Relaxed structures from a DFT study of a free-standing 0.47 nm diameter [111] nanowire of Mo (Im-3m); 3 atoms per repeat

They can include metastable forms, forms that only their symmetry keeps from distorting, and reference structures, such as a clean host or a free molecule. Many lattices were held, and may come from another functional.

A wire (3 Mo atoms), relaxed in PBEsol:
3
Lattice="2.7315 0 0 0 14 0 0 -7 12.1244" pbc="T F F"
Mo 0 3.5 4.797
Mo 0.911 2.404 6.695
Mo 1.821 4.596 6.695

A wire (3 Mo atoms), relaxed in r2SCAN:
3
Lattice="2.7315 0 0 0 14 0 0 -7 12.1244" pbc="T F F"
Mo 0 3.5 4.784
Mo 0.911 2.393 6.701
Mo 1.821 4.607 6.701

A wire (3 Mo atoms, net moment 1.2 μB), relaxed in r2SCAN:
3
Lattice="2.7315 0 0 0 14 0 0 -7 12.1244" pbc="T F F"
Mo 2.731 3.498 4.786
Mo 0.912 2.394 6.698
Mo 1.821 4.609 6.702
